Relaxed structures: RuAl(110) on Hf-ended SrHfO3(101) (orthorhombic perovskite structure)

The metal film is strained to fit the substrate, and the learned potential PET-MAD placed it. DFT then relaxed the substrate's upper half and the film's two nearest planes, with the rest of the film rigid.

The substrate's slab alone (24 Hf, 72 O and 24 Sr atoms), relaxed in r2SCAN+rVV10:
120
Lattice="8.1563 0 0 0 16.2785 0 0 0 29.8478" pbc="T T F"
O 6.045 0.331 5.519
O 6.045 3.737 5.519
O 2.281 4.416 5.5
O 2.281 7.792 5.5
O 6.045 8.47 5.519
O 6.045 11.877 5.519
O 2.281 12.555 5.5
O 2.281 15.931 5.5
Sr 0.369 6.104 5.574
Sr 4.061 6.103 5.59
Sr 0.369 14.243 5.574
Sr 4.061 14.243 5.59
Sr 4.154 2.034 5.717
Sr 7.92 2.034 5.688
Sr 4.154 10.173 5.717
Sr 7.92 10.174 5.688
O 1.788 2.034 7.154
O 1.788 10.174 7.154
O 0.062 4.441 7.348
O 0.062 7.766 7.348
O 0.062 12.58 7.348
O 0.062 15.906 7.348
O 5.749 6.104 7.35
O 5.749 14.243 7.35
Hf 2.1 0.021 7.498
Hf 2.1 4.048 7.498
Hf 6.171 4.082 7.513
Hf 6.171 8.126 7.513
Hf 2.1 8.16 7.498
Hf 2.1 12.187 7.498
Hf 6.171 12.221 7.513
Hf 6.171 16.265 7.513
O 4.136 0.376 7.739
O 4.136 3.692 7.738
O 4.136 8.515 7.739
O 4.136 11.832 7.738
O 6.572 2.034 7.79
O 2.399 6.104 7.832
O 6.572 10.174 7.79
O 2.399 14.243 7.832
Sr 0.141 6.104 9.475
Sr 4.247 6.104 9.549
Sr 0.141 14.243 9.475
Sr 4.247 14.243 9.549
O 1.866 0.301 9.585
O 1.866 3.768 9.585
O 6.409 4.384 9.592
O 6.409 7.823 9.592
O 1.866 8.44 9.585
O 1.866 11.907 9.585
O 6.409 12.524 9.592
O 6.409 15.963 9.592
Sr 4.013 2.034 9.701
Sr 8.139 2.034 9.743
Sr 4.013 10.174 9.701
Sr 8.139 10.174 9.743
O 5.948 2.033 11.274
O 5.947 10.175 11.276
O 4.132 4.354 11.392
O 1.77 6.104 11.361
O 4.132 7.853 11.392
O 4.131 12.494 11.385
O 1.762 14.243 11.386
O 4.131 15.993 11.385
Hf 2.083 4.077 11.61
Hf 6.181 4.073 11.604
Hf 2.083 8.13 11.61
Hf 6.181 8.134 11.605
Hf 2.083 12.212 11.61
Hf 6.179 12.217 11.608
Hf 2.083 16.274 11.61
Hf 6.18 16.27 11.609
O 0.053 0.309 11.867
O 2.428 2.038 11.889
O 0.054 3.762 11.863
O 0.054 8.446 11.863
O 2.429 10.17 11.888
O 0.052 11.899 11.867
O 6.387 6.104 12.006
O 6.389 14.243 12.016
O 5.913 0.304 13.666
O 5.924 3.764 13.66
O 2.3 4.413 13.67
Sr 0.1 6.103 13.747
Sr 4.25 6.104 13.672
O 2.3 7.794 13.67
O 5.925 8.443 13.66
O 5.912 11.905 13.666
O 2.32 12.502 13.673
Sr 4.233 14.243 13.699
O 2.32 15.983 13.674
Sr 0.014 2.035 13.838
Sr 0.011 10.172 13.84
Sr 0.11 14.243 13.775
Sr 4.051 2.038 13.866
Sr 4.051 10.169 13.864
O 2.026 2.046 15.445
O 0.048 4.117 15.384
O 6.152 6.102 15.412
O 0.048 8.088 15.384
O 2.027 10.16 15.445
O 0.05 12.255 15.412
O 6.143 14.244 15.408
O 0.051 16.231 15.41
Hf 6.146 0.04 15.596
Hf 6.151 4.035 15.586
Hf 2.105 4.138 15.605
Hf 2.105 8.068 15.605
Hf 6.151 8.171 15.588
Hf 6.141 12.171 15.595
Hf 2.11 12.25 15.61
Hf 2.111 16.235 15.611
O 4.127 0.069 15.828
O 4.124 4.013 15.781
O 4.125 8.192 15.782
O 4.129 12.139 15.827
O 6.306 2.034 15.911
O 6.305 10.17 15.91
O 2.072 14.242 15.949
O 2.042 6.103 16.038

The substrate's slab alone (24 Hf, 72 O and 24 Sr atoms), relaxed in r2SCAN+rVV10:
120
Lattice="8.1563 0 0 0 16.2785 0 0 0 29.8478" pbc="T T F"
O 6.045 0.331 5.519
O 6.045 3.737 5.519
O 2.281 4.416 5.5
O 2.281 7.792 5.5
O 6.045 8.47 5.519
O 6.045 11.877 5.519
O 2.281 12.555 5.5
O 2.281 15.931 5.5
Sr 0.369 6.104 5.574
Sr 4.061 6.103 5.59
Sr 0.369 14.243 5.574
Sr 4.061 14.243 5.59
Sr 4.154 2.034 5.717
Sr 7.92 2.034 5.688
Sr 4.154 10.173 5.717
Sr 7.92 10.174 5.688
O 1.788 2.034 7.154
O 1.788 10.174 7.154
O 0.062 4.441 7.348
O 0.062 7.766 7.348
O 0.062 12.58 7.348
O 0.062 15.906 7.348
O 5.749 6.104 7.35
O 5.749 14.243 7.35
Hf 2.1 0.021 7.498
Hf 2.1 4.048 7.498
Hf 6.171 4.082 7.513
Hf 6.171 8.126 7.513
Hf 2.1 8.16 7.498
Hf 2.1 12.187 7.498
Hf 6.171 12.221 7.513
Hf 6.171 16.265 7.513
O 4.136 0.376 7.739
O 4.136 3.692 7.738
O 4.136 8.515 7.739
O 4.136 11.832 7.738
O 6.572 2.034 7.79
O 2.399 6.104 7.832
O 6.572 10.174 7.79
O 2.399 14.243 7.832
Sr 0.141 6.104 9.475
Sr 4.247 6.104 9.549
Sr 0.141 14.243 9.475
Sr 4.247 14.243 9.549
O 1.866 0.301 9.585
O 1.866 3.768 9.585
O 6.409 4.384 9.592
O 6.409 7.823 9.592
O 1.866 8.44 9.585
O 1.866 11.907 9.585
O 6.409 12.524 9.592
O 6.409 15.963 9.592
Sr 4.013 2.034 9.701
Sr 8.139 2.034 9.743
Sr 4.013 10.174 9.701
Sr 8.139 10.174 9.743
O 5.948 2.036 11.268
O 5.948 10.175 11.267
O 4.13 4.356 11.392
O 1.767 6.105 11.365
O 4.131 7.855 11.392
O 4.13 12.495 11.392
O 1.767 14.244 11.365
O 4.131 15.994 11.392
Hf 2.083 4.077 11.611
Hf 6.18 4.075 11.605
Hf 2.083 8.133 11.611
Hf 6.181 8.135 11.605
Hf 2.083 12.216 11.611
Hf 6.18 12.214 11.605
Hf 2.083 16.272 11.611
Hf 6.181 16.275 11.605
O 0.053 0.309 11.862
O 2.426 2.035 11.901
O 0.053 3.762 11.862
O 0.053 8.449 11.862
O 2.426 10.174 11.901
O 0.053 11.901 11.862
O 6.386 6.106 12.009
O 6.386 14.245 12.009
O 5.926 0.316 13.66
O 5.925 3.76 13.66
O 2.293 4.415 13.673
Sr 4.248 6.105 13.676
O 2.293 7.794 13.673
O 5.926 8.455 13.66
O 5.925 11.899 13.66
O 2.293 12.554 13.673
Sr 4.248 14.244 13.676
O 2.293 15.933 13.673
Sr 0.015 2.036 13.838
Sr 0.102 6.106 13.752
Sr 0.015 10.176 13.838
Sr 0.102 14.245 13.752
Sr 4.054 2.037 13.876
Sr 4.054 10.176 13.876
O 2.031 2.036 15.449
O 0.045 4.113 15.396
O 6.149 6.107 15.4
O 0.045 8.099 15.396
O 2.031 10.175 15.449
O 0.045 12.252 15.396
O 6.149 14.246 15.4
O 0.045 16.238 15.396
Hf 6.146 0.037 15.587
Hf 6.145 4.037 15.588
Hf 2.103 4.135 15.609
Hf 2.103 8.076 15.608
Hf 6.146 8.176 15.587
Hf 6.145 12.176 15.588
Hf 2.103 12.275 15.609
Hf 2.103 16.215 15.608
O 4.123 0.05 15.781
O 4.123 4.023 15.782
O 4.123 8.19 15.781
O 4.123 12.162 15.782
O 6.286 2.037 15.916
O 6.286 10.176 15.916
O 2.034 6.106 16.039
O 2.034 14.245 16.039

The strained film alone (40 Al and 40 Ru atoms), relaxed in r2SCAN+rVV10:
80
Lattice="8.1563 0 0 0 16.2785 0 0 0 29.8478" pbc="T T F"
Al 3.913 1.231 18.477
Al 7.991 1.231 18.477
Ru 1.874 2.859 18.465
Ru 5.952 2.859 18.465
Al 3.913 4.487 18.477
Al 7.991 4.487 18.477
Ru 1.874 6.115 18.465
Ru 5.952 6.115 18.465
Al 3.913 7.743 18.477
Al 7.991 7.743 18.477
Ru 1.874 9.371 18.465
Ru 5.952 9.371 18.465
Al 3.913 10.999 18.477
Al 7.991 10.998 18.477
Ru 1.874 12.626 18.465
Ru 5.952 12.626 18.465
Al 3.913 14.254 18.477
Al 7.991 14.254 18.477
Ru 1.874 15.882 18.465
Ru 5.952 15.882 18.465
Al 1.873 1.231 20.489
Al 5.951 1.231 20.489
Ru 3.912 2.859 20.511
Ru 7.99 2.859 20.511
Al 1.873 4.487 20.489
Al 5.951 4.487 20.489
Ru 3.912 6.115 20.511
Ru 7.99 6.115 20.511
Al 1.873 7.743 20.489
Al 5.951 7.743 20.489
Ru 3.912 9.371 20.511
Ru 7.99 9.371 20.511
Al 1.873 10.998 20.489
Al 5.951 10.998 20.489
Ru 3.912 12.626 20.511
Ru 7.99 12.626 20.511
Al 1.873 14.254 20.489
Al 5.951 14.254 20.489
Ru 3.912 15.882 20.511
Ru 7.99 15.882 20.511
Al 3.912 1.232 22.53
Al 7.99 1.232 22.53
Ru 1.873 2.859 22.53
Ru 5.951 2.859 22.53
Al 3.912 4.487 22.53
Al 7.99 4.487 22.53
Ru 1.873 6.115 22.53
Ru 5.951 6.115 22.53
Al 3.912 7.743 22.53
Al 7.99 7.743 22.53
Ru 1.873 9.371 22.53
Ru 5.951 9.371 22.53
Al 3.912 10.999 22.53
Al 7.99 10.999 22.53
Ru 1.873 12.627 22.53
Ru 5.951 12.627 22.53
Al 3.912 14.255 22.53
Al 7.99 14.255 22.53
Ru 1.873 15.882 22.53
Ru 5.951 15.882 22.53
Al 1.873 1.232 24.635
Al 5.951 1.232 24.635
Ru 3.912 2.859 24.635
Ru 7.99 2.859 24.635
Al 1.873 4.487 24.635
Al 5.951 4.487 24.635
Ru 3.912 6.115 24.635
Ru 7.99 6.115 24.635
Al 1.873 7.743 24.635
Al 5.951 7.743 24.635
Ru 3.912 9.371 24.635
Ru 7.99 9.371 24.635
Al 1.873 10.999 24.635
Al 5.951 10.999 24.635
Ru 3.912 12.627 24.635
Ru 7.99 12.627 24.635
Al 1.873 14.255 24.635
Al 5.951 14.255 24.635
Ru 3.912 15.882 24.635
Ru 7.99 15.882 24.635
